Relaxed surfaces of TiZnPt2 (Fm-3m)

Miller indices refer to the conventional cell with roughly a = 6.2 Å. A slab's termination, or an adsorbate's site, needn't be the most stable one. Unless it was free, the lattice is the bulk crystal's, which may come from another functional.

A (110) slab (14 Pt, 7 Ti and 7 Zn atoms), relaxed in r2SCAN with the first 12 atoms held:
28
Lattice="4.3898 0 0 0 6.2081 0 0 0 27.8694" pbc="T T F"
Ti 0 0 11.74
Pt 2.195 1.552 11.74
Zn 0 3.104 11.74
Pt 2.195 4.656 11.74
Zn 2.195 0 13.935
Pt 0 1.552 13.935
Ti 2.195 3.104 13.935
Pt 0 4.656 13.935
Ti 0 0 16.13
Pt 2.195 1.552 16.13
Zn 0 3.104 16.13
Pt 2.195 4.656 16.13
Zn 0 3.104 7.237
Ti 0 0 7.436
Pt 2.195 1.533 7.483
Pt 2.195 4.675 7.483
Ti 2.195 3.104 9.516
Zn 2.195 0 9.583
Pt 0 1.569 9.563
Pt 0 4.639 9.563
Zn 2.195 0 18.286
Pt 0 1.569 18.306
Pt 0 4.639 18.306
Ti 2.195 3.104 18.354
Ti 0 0 20.433
Pt 2.195 1.533 20.387
Pt 2.195 4.675 20.387
Zn 0 3.104 20.633

A (111) slab (16 Pt, 8 Ti and 8 Zn atoms), relaxed in r2SCAN with the first 14 atoms held:
32
Lattice="4.3898 0 0 0 7.6033 0 0 0 29.037" pbc="T T F"
Pt 0 0 11.83
Pt 2.195 3.802 11.83
Ti 0 2.534 12.726
Ti 2.195 6.336 12.726
Pt 2.195 1.267 13.622
Pt 0 5.069 13.622
Zn 0 0 14.519
Zn 2.195 3.802 14.519
Pt 0 2.534 15.415
Pt 2.195 6.336 15.415
Ti 2.195 1.267 16.311
Ti 0 5.069 16.311
Pt 0 0 17.207
Pt 2.195 3.802 17.207
Zn 0 2.633 7.545
Pt 2.195 1.46 8.474
Pt 0 5.102 8.505
Ti 0 0.089 9.03
Ti 2.195 3.913 9.082
Pt 2.195 6.468 9.906
Pt 0 2.553 10.176
Zn 2.195 1.268 11.006
Zn 0 5.121 11.008
Zn 0 2.534 18.031
Zn 2.195 6.284 18.029
Pt 2.195 1.248 18.861
Pt 0 4.937 19.131
Ti 2.195 3.713 20.007
Ti 0 7.492 19.955
Pt 2.195 6.303 20.532
Pt 0 2.341 20.563
Zn 2.195 1.169 21.492

A (331) slab (32 Pt, 16 Ti and 16 Zn atoms), relaxed in r2SCAN with the first 22 atoms held:
64
Lattice="8.7796 0 0 2.1949 9.5673 0 0 0 26.0939" pbc="T T F"
Pt 2.195 5.539 11.267
Pt 6.585 5.539 11.267
Zn 4.39 4.028 11.623
Zn 8.78 4.028 11.623
Pt 2.195 2.518 11.979
Pt 6.585 2.518 11.979
Ti 4.39 1.007 12.335
Ti 8.78 1.007 12.335
Pt 4.39 9.064 12.691
Pt 8.78 9.064 12.691
Zn 2.195 7.553 13.047
Zn 6.585 7.553 13.047
Pt 4.39 6.043 13.403
Pt 8.78 6.043 13.403
Ti 2.195 4.532 13.759
Ti 6.585 4.532 13.759
Pt 4.39 3.021 14.115
Pt 8.78 3.021 14.115
Zn 2.195 1.511 14.471
Zn 6.585 1.511 14.471
Pt 0 0 14.827
Pt 4.39 0 14.827
Zn 4.384 2.86 7.501
Pt 2.25 1.366 7.962
Pt 6.516 1.359 7.958
Ti 2.192 9.551 8.205
Ti 6.574 9.562 8.216
Zn 2.188 6.491 8.643
Zn 6.581 6.514 8.641
Pt 4.363 8.018 8.571
Pt 8.792 8.034 8.559
Pt 4.393 5.009 9.201
Pt 8.769 5.076 9.248
Ti 2.195 3.558 9.381
Ti 6.579 3.557 9.365
Pt 8.776 2.136 9.653
Pt 4.389 2.037 9.986
Zn 2.149 0.486 10.293
Zn 6.627 0.489 10.294
Pt 2.188 8.503 10.623
Pt 6.586 8.519 10.607
Ti 4.395 7.027 10.898
Ti 8.772 7.018 10.886
Ti 4.385 8.079 15.196
Ti 8.787 8.088 15.208
Pt 2.194 6.587 15.487
Pt 6.591 6.603 15.471
Zn 4.436 5.053 15.801
Zn 8.737 5.05 15.8
Pt 2.196 3.502 16.108
Pt 6.589 3.403 16.441
Ti 4.39 1.981 16.713
Ti 8.786 1.982 16.729
Pt 6.595 0.463 16.846
Pt 2.191 0.53 16.893
Pt 4.417 7.089 17.523
Pt 8.768 7.072 17.535
Zn 2.199 8.593 17.453
Zn 6.592 8.616 17.45
Ti 2.205 5.544 17.878
Ti 6.587 5.555 17.889
Pt 4.335 4.173 18.132
Pt 8.848 4.18 18.136
Zn 2.201 2.679 18.593

A (211) slab (18 Pt, 9 Ti and 9 Zn atoms), relaxed in r2SCAN with the first 12 atoms held:
36
Lattice="4.3898 0 0 0 10.7528 0 0 0 24.8378" pbc="T T F"
Ti 2.195 0 11.152
Pt 2.195 2.688 11.152
Zn 2.195 5.376 11.152
Pt 2.195 8.065 11.152
Zn 0 1.792 12.419
Pt 0 4.48 12.419
Ti 0 7.169 12.419
Pt 0 9.857 12.419
Pt 2.195 0.896 13.686
Ti 2.195 3.584 13.686
Pt 2.195 6.272 13.686
Zn 2.195 8.961 13.686
Zn 0 5.992 7.352
Ti 0 0.605 7.537
Pt 0 3.315 7.496
Pt 0 8.576 7.54
Zn 2.195 2.242 8.358
Pt 2.195 10.332 8.407
Pt 2.195 4.962 8.524
Ti 2.195 7.557 8.497
Ti 0 3.652 9.864
Pt 0 0.91 9.983
Pt 0 6.306 9.984
Zn 0 9.029 9.966
Pt 0 2.675 14.854
Zn 0 5.308 14.872
Pt 0 8.031 14.854
Ti 0 10.685 14.973
Ti 2.195 6.78 16.341
Pt 2.195 9.375 16.314
Pt 2.195 4.005 16.43
Zn 2.195 1.343 16.48
Pt 0 0.269 17.342
Ti 0 2.979 17.301
Pt 0 5.761 17.298
Zn 0 8.345 17.486
